Relaxed structures: R-3c IrF3(01-12) on I-42d CuInSe2(101)

3 cells of IrF3(01-12) on 2 of CuInSe2(101), with [2-201] along [11-1]; the film is strained by −1.1% and −3.1% in the plane and +1.0% along its normal. The learned potential PET-MAD placed the film on the substrate, for up to three pairs of terminations. DFT then relaxed up to 6 Å on each side of the interface, with the rest of the substrate held and the rest of the film rigid, and the same atoms of each slab alone.

The interface (20 Cu, 108 F, 20 In, 36 Ir and 40 Se atoms), relaxed in r2SCAN+rVV10:
224
Lattice="-2.893 6.4874 0 -8.6791 -6.4874 0 0 0 60.48" pbc="T T F"
Se -7.071 -4.429 6.653
Se -4.178 2.059 6.653
Cu -8.678 -5.808 7.427
Cu -5.785 0.68 7.427
Cu -8.384 -3.112 8.022
Cu -5.491 3.376 8.022
Se -7.375 -0.758 8.201
Se -1.589 -0.758 8.201
In -8.797 1.386 8.845
In -3.01 1.387 8.845
Se -10.034 -3.203 9.66
Se -7.141 3.284 9.66
In -5.808 -1.179 10.249
In -2.915 5.309 10.249
Se -10.117 0.802 11.051
Se -4.331 0.802 11.051
Cu -8.679 -3.834 11.543
Cu -5.786 2.654 11.543
Se -7.407 -1.889 12.191
Se -4.514 4.598 12.191
Cu -8.679 0.055 12.838
Cu -2.893 0.055 12.838
Se -7.233 1.921 13.329
Se -1.446 1.921 13.329
In -5.786 -2.544 14.133
In -2.893 3.944 14.133
Se -9.951 -0.599 14.78
Se -4.165 -0.599 14.78
In -8.679 -5.142 15.427
In -5.786 1.345 15.427
Se -7.233 -3.12 16.231
Se -4.34 3.367 16.231
Cu -8.679 -1.253 16.722
Cu -2.893 -1.253 16.722
Se -7.407 0.691 17.369
Se -1.621 0.691 17.369
Cu -5.786 -3.852 18.017
Cu -2.893 2.635 18.017
Se -10.126 -1.986 18.508
Se -4.34 -1.986 18.508
In -8.679 -6.451 19.311
In -5.786 0.037 19.311
Se -7.058 -4.506 19.959
Se -4.165 1.981 19.959
In -8.679 -2.562 20.606
In -5.786 3.925 20.606
Se -7.233 -0.54 21.41
Se -1.446 -0.54 21.41
Cu -8.679 1.327 21.901
Cu -2.893 1.327 21.901
Se -4.514 -3.216 22.548
Se -1.621 3.271 22.548
Cu -5.786 -1.272 23.196
Cu -2.893 5.216 23.196
Se -10.126 0.595 23.686
Se -4.34 0.595 23.686
In -8.679 -3.87 24.49
In -5.786 2.617 24.49
Se -7.058 -1.926 25.138
Se -4.165 4.561 25.138
In -8.679 0.018 25.785
In -2.893 0.018 25.785
Se -1.513 2.102 26.502
Se -7.238 2.067 26.56
Cu -5.859 -2.595 27.107
Cu -2.959 3.961 27.177
Se -4.491 -0.738 27.683
Se -10.208 -0.686 27.792
Cu -5.542 1.378 28.142
Cu -8.654 -5.255 28.161
Se -7.401 -3.309 28.782
Se -4.228 3.165 29.061
Se -1.771 0.785 29.642
In -2.953 -1.473 29.844
In -8.485 -1.214 29.976
Se -6.792 0.722 30.013
In -5.869 -4.245 30.702
In -3.226 2.062 31.448
Se -4.973 -1.907 31.475
Se -10.132 0.142 31.581
F -7.864 -2.19 31.935
F -5.471 2.309 32.097
F -1.458 0.168 32.236
F -6.465 -4.071 33.241
F -9.302 -3.898 33.182
F -7.366 0.479 33.154
F -2.721 4.552 33.21
F -2.507 -1.816 33.316
F -4.468 0.255 33.289
Ir -4.422 -1.69 33.799
Ir -9.284 0.476 33.802
Ir -2.525 2.649 33.838
Ir -7.835 -2.737 33.861
Ir -5.834 1.581 33.915
Ir -1.096 -0.587 33.979
F -6.316 -1.577 34.466
F -9.158 -1.387 34.481
F -7.181 2.932 34.49
F -8.241 -5.93 34.562
F -2.322 0.823 34.65
F -4.353 2.668 34.638
F -7.86 -3.558 35.709
F -3.887 -1.084 35.731
F -6.045 0.746 35.749
F -8.694 1.083 35.729
F -1.865 3.286 35.799
F -3.944 4.99 35.783
F -5.494 -2.985 36.865
F -7.542 -1.082 36.864
F -10.309 -0.828 36.887
F -0.766 1.085 36.902
F -3.561 1.332 36.9
F -5.618 3.242 36.874
Ir -7.366 -2.942 37.556
Ir -3.996 -1.871 37.561
Ir -8.814 0.294 37.559
Ir -5.444 1.38 37.563
Ir -2.056 2.458 37.572
Ir -3.499 5.7 37.579
F -7.201 -4.817 38.244
F -9.243 -2.905 38.245
F -2.493 -0.742 38.245
F -5.272 -0.492 38.244
F -7.314 1.42 38.245
F -3.343 3.832 38.244
F -4.136 -2.719 39.388
F -6.836 -2.272 39.389
F -8.957 -0.556 39.388
F -2.207 1.607 39.388
F -4.907 2.053 39.389
F -2.979 6.378 39.389
F -8.472 -4.25 40.535
F -10.52 -2.339 40.529
F -3.769 -0.176 40.529
F -6.543 0.074 40.535
F -8.591 1.986 40.529
F -4.614 4.399 40.535
Ir -6.974 -3.123 41.204
Ir -3.601 -2.044 41.203
Ir -8.422 0.118 41.203
Ir -5.046 1.202 41.204
Ir -1.672 2.281 41.203
Ir -3.117 5.527 41.204
F -5.476 -1.999 41.875
F -8.255 -1.749 41.874
F -10.298 0.163 41.875
F -1.505 0.413 41.874
F -3.548 2.326 41.875
F -6.327 2.576 41.874
F -7.119 -3.975 43.018
F -9.82 -3.529 43.019
F -3.069 -1.367 43.019
F -5.191 0.35 43.018
F -7.891 0.796 43.019
F -3.262 4.675 43.018
F -8.682 -5.758 44.159
F -4.705 -3.345 44.166
F -6.753 -1.433 44.159
F -9.527 -1.182 44.166
F -2.776 0.98 44.166
F -4.824 2.892 44.159
Ir -6.585 -3.301 44.833
Ir -3.208 -2.217 44.834
Ir -8.029 -0.055 44.834
Ir -4.656 1.024 44.833
Ir -1.279 2.107 44.834
Ir -2.727 5.349 44.833
F -8.46 -3.256 45.505
F -1.71 -1.094 45.505
F -4.489 -0.844 45.504
F -6.531 1.069 45.505
F -9.31 1.319 45.504
F -2.56 3.481 45.504
F -6.053 -2.623 46.649
F -8.174 -0.907 46.648
F -10.875 -0.461 46.649
F -1.424 1.255 46.648
F -4.124 1.701 46.649
F -6.245 3.418 46.648
F -7.689 -4.602 47.796
F -9.737 -2.69 47.789
F -2.986 -0.527 47.789
F -5.76 -0.277 47.796
F -7.808 1.635 47.789
F -3.831 4.048 47.796
Ir -6.185 -3.471 48.475
Ir -7.635 -0.232 48.467
Ir -4.257 0.853 48.475
Ir -0.885 1.931 48.467
Ir -5.706 4.093 48.467
Ir -2.328 5.178 48.475
F -4.686 -2.348 49.146
F -7.466 -2.098 49.144
F -9.508 -0.185 49.146
F -0.716 0.065 49.144
F -2.758 1.977 49.146
F -5.538 2.228 49.144
F -6.316 -4.338 50.291
F -9.032 -3.907 50.282
F -4.387 -0.013 50.291
F -7.104 0.418 50.282
F -2.459 4.312 50.291
F -5.175 4.743 50.282
F -5.94 -1.857 51.445
F -8.717 -1.609 51.445
F -10.762 0.305 51.445
F -1.967 0.553 51.445
F -4.011 2.468 51.445
F -6.789 2.716 51.445
Ir -9.151 -4.818 52.12
Ir -5.79 -3.744 52.124
Ir -10.612 -1.581 52.124
Ir -7.222 -0.493 52.12
Ir -3.862 0.581 52.124
Ir -5.293 3.832 52.12
F -7.657 -3.731 52.841
F -5.729 0.594 52.841
F -3.8 4.919 52.841
F -3.665 -1.28 52.863
F -8.487 0.882 52.863
F -1.737 3.045 52.863
F -7.253 -1.349 53.826
F -0.502 0.814 53.826
F -5.324 2.976 53.826

The strained slab of R-3c IrF3(01-12) alone (108 F and 36 Ir atoms), relaxed in r2SCAN+rVV10:
144
Lattice="-2.893 6.4874 0 -8.6791 -6.4874 0 0 0 35.84" pbc="T T F"
F -1.789 2.017 7.136
F -5.832 2.433 7.095
F -8.329 -2.018 7.228
F -10.9 0.214 7.584
F -4.558 0.112 7.995
F -2.273 -1.582 8.146
F -7.463 0.645 8.124
F -2.392 4.405 8.146
F -6.869 -4.136 8.166
Ir -4.222 -1.682 8.793
Ir -5.743 1.539 8.765
Ir -8.178 -2.837 8.909
Ir -1.797 2.699 8.882
Ir -9.319 0.578 8.951
Ir -3.542 5.834 8.963
F -6.167 -1.801 9.242
F -4.033 2.412 9.219
F -6.899 2.962 9.531
F -1.772 0.844 9.588
F -9.056 -1.25 9.719
F -10.954 0.443 9.984
F -3.87 -1.049 10.645
F -5.8 0.652 10.634
F -7.785 -3.678 10.709
F -8.387 1.075 10.665
F -4.201 5.044 10.698
F -2.021 3.384 10.767
F -5.464 -3.03 11.816
F -7.464 -1.105 11.847
F -3.521 1.301 11.821
F -5.564 3.212 11.813
F -10.268 -0.918 11.937
F -0.73 1.079 11.918
Ir -7.334 -2.979 12.51
Ir -3.969 -1.906 12.478
Ir -8.763 0.265 12.496
Ir -5.402 1.34 12.478
Ir -2.042 2.439 12.518
Ir -3.497 5.669 12.508
F -7.174 -4.847 13.172
F -9.217 -2.935 13.173
F -2.466 -0.772 13.173
F -5.246 -0.522 13.172
F -7.288 1.39 13.173
F -3.317 3.803 13.172
F -4.109 -2.748 14.316
F -6.81 -2.302 14.317
F -8.931 -0.586 14.316
F -2.18 1.577 14.316
F -4.881 2.023 14.317
F -2.952 6.348 14.317
F -8.445 -4.28 15.464
F -10.494 -2.369 15.457
F -3.743 -0.206 15.457
F -6.517 0.045 15.464
F -8.565 1.956 15.457
F -4.588 4.37 15.464
Ir -6.948 -3.153 16.132
Ir -3.575 -2.074 16.131
Ir -8.396 0.089 16.131
Ir -5.019 1.172 16.132
Ir -1.646 2.251 16.131
Ir -3.091 5.497 16.132
F -5.45 -2.029 16.803
F -8.229 -1.779 16.802
F -10.272 0.134 16.803
F -1.479 0.383 16.802
F -3.521 2.296 16.803
F -6.301 2.546 16.802
F -7.093 -4.005 17.946
F -9.793 -3.559 17.947
F -3.043 -1.396 17.947
F -5.164 0.32 17.946
F -7.865 0.766 17.947
F -3.235 4.645 17.946
F -8.655 -5.788 19.087
F -4.679 -3.374 19.094
F -6.727 -1.463 19.087
F -9.5 -1.212 19.094
F -2.75 0.95 19.094
F -4.798 2.862 19.087
Ir -6.558 -3.331 19.762
Ir -3.181 -2.247 19.762
Ir -8.003 -0.085 19.762
Ir -4.63 0.994 19.762
Ir -1.253 2.078 19.762
Ir -2.701 5.319 19.762
F -8.434 -3.286 20.433
F -1.683 -1.123 20.433
F -4.463 -0.873 20.432
F -6.505 1.039 20.433
F -9.284 1.289 20.432
F -2.534 3.451 20.432
F -6.027 -2.653 21.577
F -8.148 -0.937 21.576
F -10.848 -0.491 21.577
F -1.397 1.226 21.576
F -4.098 1.672 21.577
F -6.219 3.388 21.576
F -7.662 -4.631 22.724
F -9.71 -2.72 22.717
F -2.96 -0.557 22.717
F -5.734 -0.306 22.724
F -7.782 1.605 22.717
F -3.805 4.019 22.724
Ir -6.159 -3.501 23.403
Ir -7.609 -0.261 23.395
Ir -4.23 0.824 23.403
Ir -0.858 1.901 23.395
Ir -5.68 4.064 23.395
Ir -2.302 5.149 23.403
F -4.66 -2.377 24.075
F -7.44 -2.127 24.072
F -9.482 -0.215 24.075
F -0.69 0.035 24.072
F -2.731 1.947 24.075
F -5.512 2.198 24.072
F -6.29 -4.367 25.22
F -9.006 -3.936 25.21
F -4.361 -0.042 25.22
F -7.077 0.389 25.21
F -2.432 4.283 25.22
F -5.149 4.713 25.21
F -5.914 -1.887 26.373
F -8.691 -1.639 26.373
F -10.736 0.276 26.373
F -1.941 0.523 26.373
F -3.985 2.438 26.373
F -6.763 2.686 26.373
Ir -9.124 -4.847 27.048
Ir -7.196 -0.522 27.048
Ir -5.267 3.802 27.048
Ir -5.764 -3.774 27.053
Ir -10.586 -1.611 27.053
Ir -3.835 0.551 27.053
F -7.631 -3.76 27.769
F -3.639 -1.31 27.791
F -5.702 0.564 27.769
F -8.461 0.853 27.791
F -1.71 3.015 27.791
F -3.774 4.889 27.769
F -7.226 -1.379 28.755
F -0.476 0.784 28.755
F -5.298 2.946 28.755

The interface (20 Cu, 108 F, 20 In, 36 Ir and 40 Se atoms), relaxed in r2SCAN+rVV10:
224
Lattice="-2.893 6.4874 0 -8.6791 -6.4874 0 0 0 60.48" pbc="T T F"
Se -7.294 -0.687 6.731
Se -1.508 -0.687 6.731
Se -9.864 -3.128 7.899
Se -6.971 3.359 7.899
In -8.242 1.174 8.107
In -2.456 1.174 8.107
In -5.763 -1.331 8.674
In -2.87 5.156 8.674
Se -10.252 0.78 9.634
Se -4.465 0.78 9.634
Cu -8.823 -3.772 9.956
Cu -5.93 2.715 9.956
Se -7.387 -1.92 10.669
Se -4.494 4.567 10.669
Cu -8.661 0.029 11.298
Cu -2.875 0.029 11.298
Se -7.245 1.921 11.825
Se -1.458 1.921 11.825
In -5.786 -2.544 12.62
In -2.893 3.944 12.62
Se -9.951 -0.599 13.267
Se -4.165 -0.599 13.267
In -8.679 -5.142 13.915
In -5.786 1.345 13.915
Se -7.233 -3.12 14.718
Se -4.34 3.367 14.718
Cu -8.679 -1.253 15.209
Cu -2.893 -1.253 15.209
Se -7.407 0.691 15.857
Se -1.621 0.691 15.857
Cu -5.786 -3.852 16.504
Cu -2.893 2.635 16.504
Se -10.126 -1.986 16.995
Se -4.34 -1.986 16.995
In -8.679 -6.451 17.799
In -5.786 0.037 17.799
Se -7.058 -4.506 18.446
Se -4.165 1.981 18.446
In -8.679 -2.562 19.093
In -5.786 3.925 19.093
Se -7.233 -0.54 19.897
Se -1.446 -0.54 19.897
Cu -8.679 1.327 20.388
Cu -2.893 1.327 20.388
Se -4.514 -3.216 21.036
Se -1.621 3.271 21.036
Cu -5.786 -1.272 21.683
Cu -2.893 5.216 21.683
Se -10.126 0.595 22.174
Se -4.34 0.595 22.174
In -8.679 -3.87 22.978
In -5.786 2.617 22.978
Se -7.058 -1.926 23.625
Se -4.165 4.561 23.625
In -8.679 0.018 24.272
In -2.893 0.018 24.272
Se -7.233 2.041 25.076
Se -1.446 2.041 25.076
Cu -5.786 -2.58 25.567
Cu -2.893 3.907 25.567
Se -10.3 -0.636 26.214
Se -4.514 -0.636 26.214
Cu -5.671 1.399 26.79
Cu -8.744 -5.237 26.875
Se -7.267 -3.381 27.282
Se -4.268 3.208 27.443
In -2.736 -1.143 28.086
In -8.769 -1.451 28.212
Se -7.066 0.481 28.57
Se -1.347 0.95 28.9
In -5.626 -4.004 29.215
In -3.157 2.671 29.879
Se -4.344 -1.931 29.96
Se -10.562 -1.458 30.188
Cu -8.402 -5.691 30.623
Cu -6.29 -0.588 30.553
Cu -8.629 -2.401 30.971
Cu -5.713 3.143 31.05
Se -7.013 -3.954 31.424
Se -4.74 1.101 31.377
F -7.662 0.365 31.867
F -2.291 -1.512 32.1
F -1.282 2.747 32.102
F -6.316 -1.51 33.046
F -7.134 3.181 33.025
F -8.447 -6.004 33.051
F -9.081 -1.395 33.172
F -2.353 0.804 33.268
F -4.152 3.016 33.475
Ir -6.17 -3.427 33.665
Ir -4.257 1.039 33.722
Ir -7.615 -0.162 33.772
Ir -10.97 -1.314 33.881
Ir -0.884 1.959 33.883
Ir -5.634 4.275 33.89
F -4.197 -0.89 34.275
F -6.174 1.107 34.339
F -8.935 1.201 34.388
F -8.002 -3.42 34.465
F -4.13 5.304 34.649
F -1.976 3.387 34.711
F -5.62 -2.807 35.607
F -7.669 -0.959 35.645
F -10.351 -0.606 35.686
F -0.812 1.085 35.693
F -3.659 1.507 35.685
F -5.883 3.384 35.697
F -7.212 -4.726 36.812
F -2.531 -0.639 36.806
F -5.295 -0.374 36.787
F -7.341 1.522 36.782
F -3.361 3.928 36.836
F -9.22 -2.785 36.855
Ir -9.081 -4.669 37.502
Ir -5.722 -3.586 37.468
Ir -10.538 -1.429 37.494
Ir -7.164 -0.336 37.482
Ir -3.796 0.736 37.496
Ir -5.249 3.988 37.496
F -4.222 -2.459 38.168
F -7.001 -2.21 38.167
F -9.044 -0.297 38.168
F -0.251 -0.047 38.167
F -2.293 1.865 38.168
F -5.073 2.115 38.167
F -8.566 -3.989 39.312
F -3.936 -0.111 39.311
F -6.637 0.336 39.312
F -8.758 2.052 39.311
F -2.008 4.214 39.311
F -4.708 4.66 39.312
F -5.499 -1.893 40.453
F -8.273 -1.643 40.459
F -10.321 0.269 40.453
F -1.522 0.52 40.459
F -3.57 2.431 40.453
F -6.344 2.682 40.459
Ir -8.704 -4.84 41.127
Ir -5.33 -3.761 41.127
Ir -10.152 -1.599 41.127
Ir -6.775 -0.515 41.127
Ir -3.402 0.564 41.127
Ir -4.846 3.81 41.127
F -7.206 -3.716 41.798
F -9.985 -3.466 41.797
F -3.235 -1.304 41.797
F -5.277 0.609 41.798
F -8.056 0.859 41.797
F -3.349 4.933 41.798
F -8.849 -5.692 42.941
F -4.799 -3.084 42.942
F -6.92 -1.367 42.941
F -9.621 -0.921 42.942
F -2.87 1.241 42.942
F -4.991 2.957 42.941
F -8.483 -3.15 44.083
F -1.732 -0.988 44.083
F -4.506 -0.737 44.089
F -6.554 1.175 44.083
F -9.327 1.425 44.089
F -2.577 3.588 44.089
Ir -8.314 -5.018 44.757
Ir -9.759 -1.772 44.757
Ir -6.385 -0.693 44.757
Ir -3.009 0.39 44.757
Ir -7.83 2.553 44.757
Ir -4.457 3.632 44.757
F -6.218 -2.561 45.427
F -8.261 -0.648 45.428
F -11.04 -0.398 45.427
F -1.511 1.514 45.428
F -4.29 1.764 45.427
F -6.332 3.677 45.428
F -7.783 -4.341 46.572
F -9.904 -2.624 46.571
F -3.153 -0.462 46.571
F -5.854 -0.016 46.572
F -7.975 1.701 46.571
F -3.925 4.309 46.572
F -4.716 -2.245 47.713
F -7.489 -1.994 47.719
F -9.538 -0.082 47.713
F -0.739 0.169 47.719
F -2.787 2.08 47.713
F -5.561 2.331 47.719
Ir -7.915 -5.189 48.398
Ir -9.365 -1.949 48.39
Ir -5.986 -0.864 48.398
Ir -2.614 0.214 48.39
Ir -7.436 2.376 48.39
Ir -4.058 3.461 48.398
F -6.416 -4.065 49.07
F -9.196 -3.814 49.068
F -2.446 -1.652 49.068
F -4.487 0.26 49.07
F -7.267 0.51 49.068
F -2.558 4.585 49.07
F -6.117 -1.73 50.215
F -8.833 -1.299 50.205
F -10.938 0.433 50.215
F -2.083 0.864 50.205
F -4.188 2.595 50.215
F -6.904 3.026 50.205
F -7.67 -3.574 51.368
F -3.697 -1.164 51.368
F -5.741 0.751 51.368
F -8.518 0.999 51.368
F -1.768 3.161 51.368
F -3.812 5.076 51.368
Ir -7.52 -5.461 52.048
Ir -8.952 -2.21 52.043
Ir -5.591 -1.136 52.048
Ir -2.201 -0.047 52.043
Ir -7.023 2.115 52.043
Ir -3.663 3.189 52.048
F -5.395 -2.997 52.787
F -7.458 -1.123 52.764
F -10.217 -0.835 52.787
F -0.708 1.04 52.764
F -3.466 1.328 52.787
F -5.529 3.202 52.764
F -8.982 -3.066 53.75
F -2.232 -0.903 53.75
F -7.054 1.259 53.75
